Computed properties of Lu6MnAs2 (P-62m)

Lu6MnAs2 was modelled from Sc6MnAs2 (P-62m; itself a constructed crystal) by replacing Sc by Lu.

Method
r2SCAN: meta-GGA DFT (VASP), gave the structure
PBEsol: plane-wave DFT (VASP), relaxed for itself
PET-OMat-S: machine-learned potential, relaxed for itself

Computing times, on virtual CPUs of a shared Intel Xeon server
Method | k-points | One run
r2SCAN (VASP) | 5×5×8 | not given
r2SCAN (GPAW) | 5×5×8 | 8.7 min on 8 CPUs
PBEsol (VASP) | 5×5×8 | not given
PET-OMat-S | n/a | under 1 s on 1 CPU
PBEsol+DMFT (w2dynamics) | 8×6×6 | not given
One run is the wall time to compute the 9-atom cell from scratch, at fixed geometry with those k-points, plus any analysis of its bands, orbitals and charges, which differs between methods. DMFT's k-points and times are for primitive cells, which can have fewer atoms, and one run covers its bands and all the iterations of its loop.

r2SCAN tends to overstate a metal's moments. The formation energy's elemental references include antiferromagnetic fcc Mn. The density of states is a broadened average over interpolated bands, and can be 20% or more from the value at the Fermi level itself. The spins were started parallel, and another order may lie lower.

Properties
Property | Method and value
Formation energy (eV/atom) | r2SCAN gives −0.726, PBEsol gives −0.632, PET-OMat-S gives −0.630
Spin moment per atom (μB) | r2SCAN gives 0.11, PBEsol gives 0.00
Volume per atom (Å³) | r2SCAN gives 23.36, PBEsol gives 21.97, PET-OMat-S gives 23.23
Bulk modulus (GPa) | PET-OMat-S gives 61
Density of states at E_F (states/eV per atom) | r2SCAN gives 0.51, PBEsol gives 0.67

It has no band gap in r2SCAN, and the states at the Fermi level are mainly Lu d. Dynamical mean-field theory (PBEsol+DMFT in w2dynamics; U = 6 eV and J = 0.76 eV on Mn d; a static U of 2 eV on As p; no 4f states) describes the paramagnet at 600 K. Such results depend on U and J, and some true Mott insulators stay metals. The paramagnet is a Fermi liquid. It has a mass enhancement of 1.1 and no large unscreened d moment.

Stability
At 0 K, PET-OMat-S finds no imaginary vibration in a supercell of 18 atoms.

Structure
The crystal is hexagonal (P-62m). Its primitive cell in extended XYZ format, in Å:
9
Lattice="7.6227 0 0 -3.8114 6.6015 0 0 0 4.1777" pbc="T T T"
Lu 3.103 0 0
Lu 2.26 3.914 0
Lu -1.551 2.687 0
Lu 5.747 0 2.089
Lu 0.938 1.624 2.089
Lu -2.874 4.977 2.089
Mn 0 0 0
As 0 4.401 2.089
As 3.811 2.2 2.089